Relaxed structures: P63/mmc WSe2(0001) on Fm-3m BaF2(111)

7 cells of WSe2(0001) on 4 of BaF2(111), with [1-540] along [10-1]; the film is strained by −0.3% and −0.3% in the plane and +0.5% along its normal. The learned potential PET-MAD placed the film on the substrate, for up to three pairs of terminations. DFT then relaxed up to 6 Å on each side of the interface, with the rest of the substrate held and the rest of the film rigid, and the same atoms of each slab alone.

The interface (24 Ba, 48 F, 56 Se and 28 W atoms), relaxed in r2SCAN+rVV10:
156
Lattice="8.7048 0 0 -4.3524 7.5386 0 0 0 60.48" pbc="T T F"
F -2.176 3.768 7.483
F 2.177 3.768 7.483
F -4.352 7.537 7.483
F 0.001 7.537 7.483
Ba 2.173 1.251 8.308
Ba 6.526 1.251 8.308
Ba -0.003 5.02 8.308
Ba 4.349 5.02 8.308
F -0.001 2.509 9.216
F 4.352 2.509 9.216
F -2.177 6.278 9.216
F 2.175 6.278 9.216
F 2.177 1.258 10.953
F 6.529 1.258 10.953
F 0.001 5.028 10.953
F 4.353 5.028 10.953
Ba -0.005 2.512 11.862
Ba 4.348 2.512 11.862
Ba -2.181 6.282 11.862
Ba 2.172 6.282 11.862
F 0 0 12.763
F 4.352 0 12.763
F -2.176 3.769 12.763
F 2.176 3.769 12.763
F 0 2.513 14.54
F 4.352 2.513 14.54
F -2.176 6.282 14.54
F 2.176 6.282 14.54
Ba 0 0 15.429
Ba 4.352 0 15.429
Ba -2.176 3.769 15.429
Ba 2.176 3.769 15.429
F 2.176 1.256 16.317
F 6.529 1.256 16.317
F 0 5.026 16.317
F 4.352 5.026 16.317
F 0 0 18.094
F 4.352 0 18.094
F -2.176 3.769 18.094
F 2.176 3.769 18.094
Ba 2.176 1.256 18.982
Ba 6.529 1.256 18.982
Ba 0 5.026 18.982
Ba 4.352 5.026 18.982
F 0 2.513 19.871
F 4.352 2.513 19.871
F -2.176 6.282 19.871
F 2.176 6.282 19.871
F 2.176 1.256 21.648
F 6.529 1.256 21.648
F 0 5.026 21.648
F 4.352 5.026 21.648
Ba 0 2.51 22.547
Ba 4.352 2.512 22.538
Ba -2.178 6.283 22.548
Ba 2.178 6.283 22.549
F 4.353 0.001 23.457
F 2.177 3.769 23.456
F 6.527 3.768 23.452
F -4.353 7.538 23.467
F 0.003 2.496 25.189
F 4.351 2.511 25.177
F -2.189 6.291 25.19
F 2.189 6.291 25.194
Ba 4.351 0.008 26.089
Ba 2.181 3.767 26.088
Ba 6.523 3.764 26.083
Ba -4.35 7.537 26.118
F -0.007 5.026 26.79
F 2.182 1.265 26.913
F 6.528 1.262 26.911
F 4.357 5.011 26.912
Se 5.115 0.724 29.795
Se -0.471 1.809 29.783
Se 2.632 2.89 29.793
Se 5.748 3.961 29.793
Se 0.149 5.039 29.807
Se 3.251 6.119 29.788
Se -2.341 7.187 29.786
W 6.986 0.373 31.456
W 1.389 1.446 31.454
W 4.498 2.525 31.457
W -1.094 3.6 31.465
W 2.012 4.683 31.468
W 5.117 5.758 31.456
W -0.48 6.831 31.468
Se 5.122 0.732 33.128
Se -0.472 1.804 33.129
Se 2.635 2.881 33.127
Se 5.741 3.961 33.126
Se 0.147 5.037 33.139
Se 3.258 6.12 33.13
Se -2.346 7.192 33.13
Se 6.985 0.374 36.366
Se 1.389 1.451 36.366
Se 4.498 2.528 36.366
Se -1.098 3.605 36.366
Se 2.011 4.682 36.366
Se 5.12 5.759 36.366
Se -0.476 6.836 36.366
W 5.12 0.734 38.036
W -0.477 1.811 38.036
W 2.632 2.888 38.036
W 5.741 3.965 38.036
W 0.145 5.042 38.036
W 3.254 6.119 38.036
W -2.342 7.196 38.036
Se 6.986 0.375 39.707
Se 1.389 1.452 39.707
Se 4.498 2.529 39.707
Se -1.098 3.606 39.707
Se 2.011 4.683 39.707
Se 5.12 5.76 39.707
Se -0.476 6.837 39.707
Se 5.121 0.74 42.942
Se -0.475 1.817 42.942
Se 2.634 2.894 42.942
Se 5.743 3.971 42.942
Se 0.147 5.048 42.942
Se 3.256 6.125 42.942
Se -2.34 7.202 42.942
W 6.987 0.381 44.612
W 1.391 1.458 44.612
W 4.5 2.535 44.612
W -1.096 3.612 44.612
W 2.013 4.689 44.612
W 5.122 5.766 44.612
W -0.474 6.843 44.612
Se 5.122 0.74 46.282
Se -0.474 1.817 46.282
Se 2.635 2.894 46.282
Se 5.744 3.971 46.282
Se 0.148 5.048 46.282
Se 3.257 6.125 46.282
Se -2.339 7.202 46.282
Se 6.992 0.375 49.597
Se 1.397 1.452 49.597
Se 4.505 2.528 49.597
Se -1.091 3.605 49.597
Se 2.018 4.682 49.597
Se 5.127 5.759 49.597
Se -0.469 6.836 49.597
W 5.127 0.735 51.261
W -0.469 1.812 51.261
W 2.64 2.889 51.261
W 5.748 3.966 51.261
W 0.152 5.043 51.261
W 3.261 6.12 51.261
W -2.335 7.196 51.261
Se 6.995 0.376 52.927
Se 1.399 1.452 52.927
Se 4.508 2.53 52.927
Se -1.088 3.606 52.927
Se 2.021 4.683 52.927
Se 5.13 5.76 52.927
Se -0.466 6.837 52.927

The strained slab of P63/mmc WSe2(0001) alone (56 Se and 28 W atoms), relaxed in r2SCAN+rVV10:
84
Lattice="8.7048 0 0 -4.3524 7.5386 0 0 0 38.4" pbc="T T F"
Se 5.118 0.735 7.615
Se -0.478 1.812 7.615
Se 2.631 2.889 7.615
Se 5.739 3.966 7.615
Se 0.143 5.043 7.615
Se 3.252 6.119 7.615
Se -2.344 7.196 7.615
W 6.982 0.376 9.283
W 1.386 1.453 9.283
W 4.495 2.53 9.283
W -1.101 3.607 9.283
W 2.008 4.684 9.283
W 5.117 5.761 9.282
W -0.479 6.838 9.282
Se 5.118 0.735 10.952
Se -0.478 1.811 10.952
Se 2.631 2.888 10.952
Se 5.74 3.966 10.952
Se 0.143 5.043 10.952
Se 3.253 6.119 10.952
Se -2.343 7.196 10.952
Se 6.982 0.362 14.241
Se 1.386 1.439 14.241
Se 4.495 2.516 14.241
Se -1.101 3.593 14.241
Se 2.008 4.669 14.241
Se 5.117 5.746 14.241
Se -0.479 6.823 14.241
W 5.116 0.721 15.911
W -0.48 1.798 15.911
W 2.629 2.875 15.911
W 5.738 3.952 15.911
W 0.142 5.029 15.911
W 3.251 6.106 15.911
W -2.345 7.183 15.911
Se 6.982 0.362 17.581
Se 1.386 1.439 17.581
Se 4.495 2.516 17.581
Se -1.101 3.593 17.581
Se 2.008 4.67 17.581
Se 5.117 5.747 17.581
Se -0.479 6.824 17.581
Se 5.118 0.728 20.817
Se -0.478 1.805 20.817
Se 2.631 2.882 20.817
Se 5.74 3.959 20.817
Se 0.144 5.036 20.817
Se 3.253 6.112 20.817
Se -2.343 7.189 20.817
W 6.984 0.369 22.486
W 1.388 1.446 22.486
W 4.497 2.523 22.486
W -1.099 3.6 22.486
W 2.01 4.676 22.486
W 5.118 5.754 22.486
W -0.477 6.83 22.486
Se 5.119 0.727 24.157
Se -0.477 1.804 24.157
Se 2.632 2.881 24.157
Se 5.74 3.958 24.157
Se 0.145 5.035 24.157
Se 3.253 6.112 24.157
Se -2.343 7.189 24.157
Se 6.989 0.362 27.471
Se 1.393 1.439 27.471
Se 4.502 2.516 27.471
Se -1.094 3.593 27.471
Se 2.015 4.67 27.471
Se 5.124 5.747 27.471
Se -0.472 6.824 27.471
W 5.123 0.722 29.135
W -0.473 1.799 29.135
W 2.636 2.876 29.135
W 5.745 3.953 29.135
W 0.149 5.03 29.135
W 3.258 6.107 29.135
W -2.338 7.184 29.135
Se 6.992 0.363 30.802
Se 1.396 1.44 30.802
Se 4.505 2.517 30.802
Se -1.091 3.594 30.802
Se 2.018 4.671 30.802
Se 5.127 5.748 30.802
Se -0.469 6.825 30.802
